Relaxed structures from a DFT study of randomly placed interstitial H atoms in Ti (P63/mmc); 6.2 per 100 lattice sites

They can include metastable forms, forms that only their symmetry keeps from distorting, and reference structures, such as a clean host or a free molecule. Many lattices were held, and may come from another functional. Learned potentials proposed many of the starting structures, and made any amorphous part.

A periodic cell (12 H and 192 Ti atoms), relaxed in PBEsol with the lattice free:
204
Lattice="11.6579 0.0501 9.219 -5.8623 -10.0481 9.2063 5.7816 -10.0089 -9.2139" pbc="T T T"
Ti 4.332 -9.174 -5.759
Ti 7.251 -9.175 -5.756
Ti 5.789 -11.679 -5.75
Ti 2.831 -13.372 -3.457
Ti 4.319 -10.868 -3.458
Ti 10.122 -10.845 -3.455
Ti 2.859 -8.372 -3.465
Ti 5.768 -8.349 -3.472
Ti 4.322 -5.851 -3.455
Ti 5.764 -13.354 -3.446
Ti 7.222 -10.859 -3.441
Ti 8.683 -8.348 -3.445
Ti 2.855 -16.695 -1.175
Ti 1.401 -14.19 -1.153
Ti 4.298 -14.199 -1.18
Ti 2.879 -11.679 -1.169
Ti 11.619 -11.639 -1.156
Ti 4.351 -9.166 -1.166
Ti 10.166 -9.154 -1.153
Ti 7.245 -9.136 -1.165
Ti 13.093 -9.125 -1.16
Ti 2.862 -6.685 -1.17
Ti 5.806 -6.696 -1.158
Ti 8.733 -6.662 -1.154
Ti 1.462 -4.238 -1.155
Ti 4.326 -4.158 -1.16
Ti 7.227 -14.202 -1.131
Ti 5.758 -11.662 -1.135
Ti 8.74 -11.631 -1.14
Ti 1.438 -9.186 -1.148
H 7.249 -12.503 0.003
H 5.808 -5.001 -0.006
H 1.428 -2.516 0.008
Ti 1.37 -15.89 1.141
Ti 4.252 -15.877 1.143
Ti 2.839 -13.383 1.136
Ti 5.638 -13.431 1.149
Ti 1.397 -10.881 1.139
Ti 4.276 -10.835 1.144
Ti 7.239 -10.77 1.147
Ti 13.064 -10.818 1.148
Ti -0.05 -8.356 1.138
Ti 11.609 -8.307 1.14
Ti -0.104 -18.387 1.17
Ti 2.809 -18.362 1.154
Ti 7.19 -15.881 1.175
Ti -0.077 -13.374 1.152
Ti 8.761 -13.395 1.15
Ti 11.589 -13.332 1.156
Ti 10.183 -10.814 1.156
Ti 15.948 -10.813 1.182
Ti 5.787 -8.366 1.166
Ti 2.876 -8.339 1.156
Ti 8.692 -8.336 1.162
Ti 14.521 -8.311 1.161
Ti 1.42 -5.879 1.17
Ti 4.274 -5.862 1.158
Ti 7.271 -5.862 1.16
Ti 10.16 -5.813 1.155
Ti -0.073 -3.378 1.158
Ti 2.876 -3.368 1.172
Ti 5.733 -3.319 1.162
Ti 1.374 -0.843 1.164
H 7.26 -12.488 2.301
Ti 4.298 -19.185 3.43
Ti -0.058 -16.695 3.448
Ti 2.825 -16.706 3.444
Ti 5.726 -16.69 3.441
Ti 8.747 -16.629 3.442
Ti 1.406 -14.2 3.445
Ti -0.014 -11.698 3.449
Ti 2.881 -11.691 3.435
Ti 5.776 -11.635 3.423
Ti 8.758 -11.641 3.445
Ti -1.475 -9.174 3.44
Ti 1.433 -9.181 3.428
Ti 13.084 -9.125 3.445
Ti 5.809 -6.639 3.447
Ti 7.286 -4.128 3.44
Ti 2.902 -1.65 3.444
Ti -1.497 -14.199 3.456
Ti 4.275 -14.18 3.46
Ti 10.183 -14.16 3.465
Ti 7.299 -14.132 3.461
Ti 13.074 -14.149 3.459
Ti 11.629 -11.639 3.462
Ti 14.52 -11.637 3.469
Ti 4.337 -9.162 3.465
Ti 7.274 -9.138 3.464
Ti 10.185 -9.139 3.461
Ti -0.019 -6.68 3.452
Ti 2.9 -6.666 3.476
Ti 8.733 -6.636 3.459
Ti 11.631 -6.64 3.452
Ti 14.566 -6.618 3.459
Ti -1.46 -4.169 3.473
Ti 1.441 -4.159 3.459
Ti 4.356 -4.149 3.462
Ti 10.192 -4.124 3.463
Ti 5.82 -1.642 3.452
H 7.218 -17.51 4.605
H 5.775 -15.013 4.605
Ti -2.976 -13.404 5.735
Ti -1.491 -10.868 5.718
Ti 4.334 -10.885 5.739
Ti 1.431 -10.845 5.74
Ti 7.235 -10.848 5.747
Ti -0.028 -8.37 5.734
Ti -1.493 -5.883 5.746
Ti 7.268 -5.813 5.747
Ti 13.068 -5.814 5.743
Ti 5.685 -18.404 5.759
Ti 8.703 -18.311 5.78
Ti 1.372 -15.894 5.763
Ti 4.227 -15.9 5.752
Ti 7.262 -15.837 5.78
Ti 10.134 -15.844 5.78
Ti 13.034 -15.824 5.77
Ti -0.08 -13.392 5.757
Ti 2.807 -13.346 5.755
Ti 5.79 -13.318 5.759
Ti 8.701 -13.325 5.778
Ti 11.61 -13.322 5.763
Ti 10.147 -10.822 5.76
Ti 13.056 -10.804 5.757
Ti -2.953 -8.395 5.756
Ti 2.824 -8.376 5.763
Ti 5.816 -8.355 5.753
Ti 8.706 -8.325 5.761
Ti 11.622 -8.317 5.764
Ti 1.406 -5.834 5.755
Ti 4.338 -5.809 5.76
Ti 10.169 -5.825 5.758
Ti 2.885 -3.335 5.764
Ti 5.809 -3.329 5.758
Ti 8.711 -3.327 5.765
Ti 11.591 -3.32 5.778
Ti 7.234 -0.843 5.761
H 4.344 -7.499 6.907
H 13.088 -2.459 6.915
Ti 5.789 -16.668 8.038
Ti 1.464 -14.209 8.044
Ti 4.333 -14.19 8.009
Ti -2.807 -11.675 8.02
Ti -0.015 -11.652 8.012
Ti -1.427 -9.177 8.041
Ti -0.008 -6.663 8.048
Ti 5.868 -6.622 8.041
Ti 10.148 -19.181 8.068
Ti 8.698 -16.654 8.087
Ti 11.594 -16.662 8.066
Ti 7.26 -14.191 8.079
Ti 10.177 -14.149 8.059
Ti 2.957 -11.642 8.061
Ti 5.769 -11.623 8.07
Ti 8.756 -11.623 8.07
Ti 11.626 -11.634 8.054
Ti -4.415 -9.167 8.071
Ti 1.431 -9.159 8.063
Ti 4.348 -9.204 8.055
Ti 7.288 -9.146 8.057
Ti 10.188 -9.134 8.06
Ti 2.859 -6.636 8.072
Ti 8.737 -6.637 8.07
Ti 11.648 -6.611 8.065
Ti 10.165 -4.151 8.071
Ti 4.389 -4.136 8.052
Ti 7.281 -4.132 8.069
Ti 8.76 -1.617 8.06
Ti 11.585 -1.59 8.072
H 1.417 -12.537 9.205
H 7.242 -12.493 9.222
H -2.95 -10.041 9.215
Ti 4.366 -5.824 10.348
Ti 7.203 -15.869 10.381
Ti 10.129 -15.823 10.377
Ti 2.906 -13.39 10.355
Ti 5.711 -13.386 10.356
Ti 8.706 -13.356 10.378
Ti -1.467 -10.888 10.362
Ti 1.382 -10.858 10.362
Ti 4.322 -10.826 10.406
Ti 7.241 -10.801 10.371
Ti 10.17 -10.813 10.373
Ti -0.041 -8.354 10.359
Ti 2.879 -8.368 10.388
Ti 5.796 -8.325 10.35
Ti 8.705 -8.325 10.371
Ti 7.264 -5.825 10.361
Ti 10.161 -5.809 10.385
Ti 8.721 -3.31 10.378
Ti 1.4 -9.176 12.649
Ti 7.229 -14.165 12.662
Ti 2.868 -11.705 12.657
Ti 5.83 -11.686 12.665
Ti 8.715 -11.638 12.658
Ti 4.428 -9.121 12.675
Ti 7.27 -9.14 12.664
Ti 5.831 -6.643 12.658
Ti 8.724 -6.639 12.678
H 2.868 -9.998 13.815
Ti 4.337 -10.853 14.958
Ti 7.222 -10.812 14.977
Ti 5.819 -8.328 14.987

A periodic cell (12 H and 192 Ti atoms), relaxed in PBEsol with the lattice free:
204
Lattice="-8.6998 9.9886 -4.596 -2.9021 5.0057 13.8166 11.6987 10.0726 -0.0035" pbc="T T T"
Ti -2.909 11.696 -3.457
Ti -7.264 9.152 -3.44
Ti -5.802 11.659 -3.449
Ti -4.322 14.171 -3.437
Ti -1.453 14.157 -3.444
Ti 0.059 16.736 -3.448
Ti 2.985 16.72 -3.442
Ti 1.519 19.21 -3.441
H 0.044 10.02 -2.303
Ti 1.492 5.85 -1.15
Ti 0.059 8.329 -1.156
Ti -7.217 10.85 -1.154
Ti -1.441 10.897 -1.16
Ti 7.337 10.904 -1.151
Ti 8.815 13.411 -1.152
Ti -1.38 15.88 -1.155
Ti 1.546 15.887 -1.152
Ti 4.455 15.896 -1.154
Ti 3.002 18.399 -1.154
Ti -4.328 5.847 -1.127
Ti -1.41 5.869 -1.146
Ti -5.785 8.337 -1.137
Ti -2.881 8.345 -1.117
Ti 2.968 8.369 -1.137
Ti -4.311 10.86 -1.146
Ti 1.56 10.898 -1.142
Ti 4.42 10.889 -1.129
Ti -5.747 13.351 -1.142
Ti -2.86 13.358 -1.132
Ti 0.076 13.4 -1.141
Ti 2.986 13.381 -1.129
Ti 5.884 13.391 -1.141
Ti 0.094 18.397 -1.142
Ti -1.46 4.166 1.148
Ti 0.014 6.671 1.15
Ti 2.923 6.679 1.146
Ti -7.283 9.159 1.132
Ti -1.4 9.182 1.129
Ti 7.314 9.203 1.147
Ti -5.8 11.654 1.15
Ti 0.044 11.695 1.136
Ti 8.784 11.722 1.145
Ti -7.232 14.18 1.133
Ti -1.408 14.189 1.141
Ti 7.337 14.194 1.135
Ti -2.842 16.682 1.147
Ti 0.064 16.694 1.136
Ti 2.968 16.705 1.144
Ti 1.531 19.195 1.148
Ti -0.01 1.661 1.16
Ti 1.456 4.175 1.17
Ti -2.87 6.651 1.168
Ti 5.826 6.707 1.156
Ti -4.358 9.183 1.161
Ti 1.484 9.188 1.15
Ti 4.402 9.197 1.157
Ti -8.68 11.642 1.159
Ti -2.891 11.657 1.153
Ti 2.952 11.697 1.171
Ti 5.859 11.704 1.155
Ti -4.331 14.156 1.174
Ti 1.51 14.21 1.158
Ti 4.42 14.213 1.152
Ti 5.844 16.703 1.155
Ti -1.394 19.205 1.152
H -4.352 7.492 2.303
Ti -4.335 5.756 3.446
Ti -1.39 5.847 3.45
Ti 1.502 5.876 3.444
Ti 0.059 8.377 3.448
Ti 2.972 8.374 3.439
Ti -1.362 10.856 3.428
Ti 1.52 10.879 3.45
Ti 7.345 10.893 3.438
Ti -2.787 13.357 3.447
Ti 0.088 13.375 3.433
Ti -4.322 15.906 3.433
Ti -1.322 15.9 3.446
Ti -2.82 18.387 3.446
Ti 0.094 18.386 3.447
Ti 1.547 20.864 3.447
Ti 0.022 3.341 3.451
Ti 4.409 5.865 3.463
Ti -5.865 8.388 3.456
Ti -2.748 8.431 3.453
Ti 5.879 8.388 3.454
Ti -7.243 10.809 3.46
Ti -4.312 10.885 3.456
Ti 4.43 10.88 3.465
Ti 10.264 10.915 3.461
Ti -8.642 13.383 3.456
Ti -5.821 13.36 3.463
Ti 2.987 13.383 3.452
Ti 5.905 13.4 3.45
Ti 8.796 13.404 3.456
Ti 1.529 15.905 3.457
Ti 4.408 15.878 3.45
Ti 3.01 18.402 3.461
H -4.365 7.491 4.61
H -4.305 12.532 4.605
H -2.855 15.028 4.604
Ti -1.461 4.189 5.742
Ti 2.906 6.693 5.74
Ti -4.358 9.181 5.728
Ti 1.512 9.189 5.739
Ti 5.865 11.696 5.748
Ti 1.505 14.187 5.746
Ti 5.834 16.689 5.73
Ti -4.288 19.206 5.749
Ti 0.07 21.718 5.749
Ti -2.927 6.616 5.752
Ti 0.029 6.655 5.758
Ti -1.382 9.238 5.774
Ti 4.39 9.183 5.757
Ti -8.727 11.649 5.755
Ti -5.903 11.605 5.781
Ti -2.795 11.626 5.758
Ti 0.03 11.696 5.751
Ti 2.955 11.705 5.753
Ti 8.727 11.684 5.754
Ti -10.175 14.147 5.768
Ti -7.287 14.158 5.777
Ti -4.387 14.238 5.767
Ti -1.347 14.193 5.752
Ti 4.406 14.201 5.758
Ti 7.303 14.205 5.758
Ti -5.746 16.664 5.782
Ti -2.895 16.703 5.753
Ti 0.057 16.715 5.771
Ti 2.963 16.698 5.768
Ti -1.399 19.189 5.762
Ti 1.503 19.208 5.756
Ti 4.39 19.231 5.789
H -1.422 7.515 6.908
H -4.319 12.525 6.914
H 10.24 12.573 6.899
Ti -5.704 8.352 8.049
Ti -2.897 8.388 8.044
Ti 1.52 10.877 8.041
Ti -2.805 13.391 8.044
Ti 1.518 15.871 8.048
Ti 7.343 15.896 8.05
Ti 1.548 20.91 8.046
Ti -1.426 5.837 8.071
Ti 1.515 5.858 8.07
Ti 0.111 8.389 8.06
Ti 2.957 8.384 8.063
Ti -7.296 10.87 8.089
Ti -4.262 10.853 8.073
Ti -1.37 10.895 8.086
Ti 4.428 10.897 8.054
Ti 7.317 10.893 8.069
Ti -8.689 13.342 8.084
Ti -5.808 13.378 8.069
Ti 0.082 13.388 8.064
Ti 2.976 13.399 8.057
Ti 5.886 13.392 8.065
Ti 8.784 13.436 8.056
Ti -7.227 15.815 8.078
Ti -4.273 15.885 8.093
Ti -1.388 15.891 8.064
Ti 4.449 15.883 8.062
Ti -5.71 18.403 8.052
Ti -2.827 18.367 8.065
Ti 0.092 18.399 8.059
Ti 2.934 18.402 8.068
Ti -1.318 20.922 8.068
Ti 0.107 23.396 8.068
H -5.799 10.003 9.224
H 4.437 17.561 9.217
H -2.837 20.052 9.22
Ti 2.929 11.696 10.348
Ti -2.919 6.666 10.366
Ti -0.04 6.661 10.376
Ti -4.313 9.15 10.387
Ti -1.455 9.165 10.355
Ti 1.469 9.237 10.369
Ti -8.729 11.659 10.391
Ti -5.826 11.7 10.387
Ti -2.871 11.688 10.361
Ti 0.05 11.696 10.363
Ti 5.851 11.714 10.368
Ti -4.396 14.134 10.378
Ti -7.25 14.157 10.393
Ti -1.392 14.177 10.361
Ti 1.485 14.211 10.375
Ti 4.403 14.201 10.366
Ti 7.324 14.231 10.374
Ti -2.855 16.723 10.385
Ti 0.064 16.71 10.368
Ti 2.908 16.69 10.372
Ti 5.906 16.696 10.372
Ti -1.368 19.184 10.374
Ti 1.493 19.215 10.381
Ti 4.368 19.225 10.382
H 1.473 7.535 11.52
Ti -1.444 5.844 12.672
Ti -2.849 8.357 12.685
Ti 0.006 8.389 12.678
Ti 1.51 10.902 12.676
Ti 4.387 10.915 12.664
Ti 2.973 13.392 12.66
Ti 5.889 13.424 12.657
Ti 7.37 15.925 12.674

A periodic cell (12 H and 192 Ti atoms), relaxed in PBEsol with the lattice free:
204
Lattice="1.4437 -2.5083 13.8146 -13.1207 -7.5809 0.0034 7.2302 -12.5303 -4.6039" pbc="T T T"
Ti -4.405 -15.916 -3.469
Ti 1.34 -15.946 -3.467
Ti 2.844 -13.351 -3.453
Ti 5.786 -13.388 -3.45
Ti -5.869 -18.455 -3.438
Ti -2.998 -18.437 -3.444
Ti -1.517 -15.921 -3.438
Ti -0.091 -13.398 -3.445
Ti 4.242 -10.917 -3.441
H -7.332 -17.602 -2.298
Ti -5.811 -16.713 -1.164
Ti -4.4 -14.232 -1.16
Ti 1.41 -14.234 -1.179
Ti -0.029 -11.692 -1.162
Ti -4.409 -9.21 -1.165
Ti -1.492 -9.248 -1.155
Ti 1.468 -9.231 -1.159
Ti 4.327 -9.17 -1.167
Ti -2.948 -6.669 -1.168
Ti 2.951 -6.653 -1.153
Ti 1.461 -4.147 -1.177
Ti -4.393 -19.273 -1.14
Ti -2.964 -16.737 -1.139
Ti -0.052 -16.749 -1.14
Ti -7.31 -14.222 -1.147
Ti -1.501 -14.232 -1.14
Ti 4.342 -14.207 -1.15
Ti -8.765 -11.742 -1.144
Ti -5.857 -11.747 -1.146
Ti -2.913 -11.727 -1.143
Ti 2.857 -11.725 -1.125
Ti 5.791 -11.734 -1.141
Ti -7.291 -9.223 -1.148
Ti 0.032 -6.645 -1.145
H -1.482 -7.541 0.001
H 1.439 -7.528 0.006
H -4.376 -2.528 0.001
Ti -5.877 -18.391 1.13
Ti -7.347 -15.946 1.14
Ti 1.376 -15.906 1.134
Ti -5.877 -13.436 1.148
Ti -0.028 -13.426 1.128
Ti 2.805 -13.448 1.149
Ti -7.337 -10.914 1.146
Ti -4.438 -10.909 1.136
Ti -11.678 -8.409 1.136
Ti -7.332 -5.888 1.141
Ti -1.473 -5.817 1.149
Ti -2.965 -18.419 1.153
Ti -4.437 -15.92 1.153
Ti -1.53 -15.926 1.156
Ti -8.77 -13.43 1.169
Ti -3.021 -13.439 1.164
Ti 5.708 -13.441 1.159
Ti -10.246 -10.921 1.154
Ti -1.515 -10.878 1.177
Ti 1.41 -10.883 1.155
Ti 4.31 -10.824 1.152
Ti -2.967 -8.458 1.156
Ti -8.773 -8.415 1.154
Ti -5.904 -8.432 1.165
Ti -0.095 -8.44 1.179
Ti 2.886 -8.375 1.157
Ti -4.409 -5.865 1.159
Ti 1.453 -5.806 1.156
Ti -2.906 -3.386 1.165
Ti -0.015 -3.352 1.169
H -1.499 -12.568 2.312
H 4.322 -12.543 2.318
H 7.227 -12.533 2.292
H -4.386 -7.558 2.31
Ti 2.852 -16.74 3.449
Ti 7.249 -14.249 3.449
Ti -10.213 -9.239 3.448
Ti -5.875 -6.691 3.447
Ti -2.855 -6.675 3.44
Ti 0.011 -6.669 3.447
Ti -4.37 -4.171 3.447
Ti -4.379 -19.219 3.456
Ti -1.518 -19.249 3.471
Ti -5.855 -16.74 3.465
Ti -2.945 -16.741 3.481
Ti -0.058 -16.737 3.458
Ti -4.424 -14.255 3.468
Ti -1.495 -14.26 3.453
Ti 4.296 -14.259 3.488
Ti -7.315 -14.245 3.458
Ti 1.401 -14.232 3.455
Ti -8.759 -11.749 3.455
Ti -5.84 -11.729 3.45
Ti -2.994 -11.701 3.47
Ti 0.034 -11.69 3.452
Ti 2.886 -11.68 3.481
Ti 5.833 -11.629 3.457
Ti -4.393 -9.271 3.479
Ti -7.328 -9.245 3.461
Ti -1.467 -9.207 3.494
Ti 1.458 -9.209 3.463
Ti 4.361 -9.172 3.459
Ti -8.724 -6.715 3.465
Ti 2.905 -6.677 3.468
Ti -1.446 -4.191 3.47
Ti 1.473 -4.165 3.463
Ti 0.009 -1.652 3.456
Ti -7.348 -15.948 5.748
Ti 1.375 -15.914 5.741
Ti -5.888 -13.427 5.749
Ti -2.98 -13.435 5.745
Ti -0.08 -13.403 5.744
Ti -7.329 -10.924 5.746
Ti -11.671 -8.438 5.749
Ti -5.895 -8.389 5.739
Ti -0.001 -8.358 5.742
Ti -4.401 -5.897 5.73
Ti -0.022 -3.37 5.741
Ti -4.457 -20.947 5.751
Ti -5.872 -18.433 5.754
Ti -2.983 -18.439 5.777
Ti -0.09 -18.419 5.763
Ti -4.431 -15.928 5.771
Ti -1.519 -15.92 5.767
Ti 4.28 -15.944 5.757
Ti -8.793 -13.43 5.769
Ti 2.775 -13.413 5.769
Ti 5.802 -13.386 5.754
Ti -10.227 -10.917 5.761
Ti -4.464 -10.939 5.782
Ti -1.492 -10.922 5.76
Ti 1.379 -10.871 5.764
Ti 4.315 -10.849 5.768
Ti -8.797 -8.406 5.752
Ti -2.954 -8.352 5.767
Ti 2.879 -8.377 5.754
Ti -7.307 -5.9 5.771
Ti -1.487 -5.89 5.761
Ti 1.426 -5.86 5.753
Ti -2.944 -3.386 5.754
H 4.324 -12.538 6.91
H -2.967 -10.07 6.906
Ti -7.288 -14.27 8.045
Ti 4.329 -14.233 8.034
Ti -7.284 -9.221 8.049
Ti -1.367 -9.158 8.043
Ti -4.417 -19.262 8.069
Ti -1.495 -19.258 8.07
Ti -5.859 -16.764 8.056
Ti -2.953 -16.74 8.063
Ti -0.045 -16.742 8.064
Ti 2.824 -16.703 8.062
Ti 1.383 -14.252 8.054
Ti -4.393 -14.219 8.065
Ti -1.517 -14.225 8.059
Ti 7.261 -14.195 8.075
Ti -5.903 -11.761 8.061
Ti -2.931 -11.807 8.064
Ti -8.728 -11.711 8.064
Ti 0 -11.724 8.061
Ti 2.846 -11.685 8.076
Ti 5.846 -11.67 8.062
Ti -10.194 -9.226 8.059
Ti -4.472 -9.176 8.052
Ti 1.447 -9.186 8.077
Ti 4.346 -9.169 8.061
Ti -5.833 -6.724 8.064
Ti -2.929 -6.661 8.06
Ti -0.016 -6.707 8.053
Ti 2.898 -6.713 8.057
Ti -1.447 -4.172 8.07
Ti 1.412 -4.158 8.056
H -10.226 -12.592 9.212
H -2.965 -10.071 9.205
Ti -4.441 -15.933 10.349
Ti -8.741 -13.451 10.347
Ti 2.844 -13.415 10.348
Ti -4.46 -10.931 10.348
Ti 4.304 -10.862 10.348
Ti -2.967 -8.376 10.334
Ti -5.888 -18.401 10.366
Ti -7.329 -15.932 10.354
Ti -1.52 -15.917 10.362
Ti -5.888 -13.43 10.377
Ti -2.974 -13.439 10.388
Ti -0.076 -13.398 10.353
Ti -10.245 -10.895 10.362
Ti -7.32 -10.903 10.374
Ti -1.497 -10.903 10.354
Ti 1.388 -10.884 10.386
Ti -8.775 -8.413 10.368
Ti -5.889 -8.399 10.381
Ti -0.032 -8.366 10.385
Ti 2.876 -8.378 10.371
Ti -4.411 -5.892 10.364
Ti -1.486 -5.884 10.376
Ti 1.377 -5.88 10.355
Ti -0.047 -3.339 10.374
Ti -8.753 -11.748 12.657
Ti -10.205 -9.223 12.665
Ti -7.311 -9.241 12.676
Ti -4.366 -9.218 12.65
Ti -5.851 -6.715 12.658
Ti -2.921 -6.743 12.654
Ti 0.008 -6.663 12.667
Ti -1.43 -4.155 12.68
Ti 1.458 -4.169 12.652
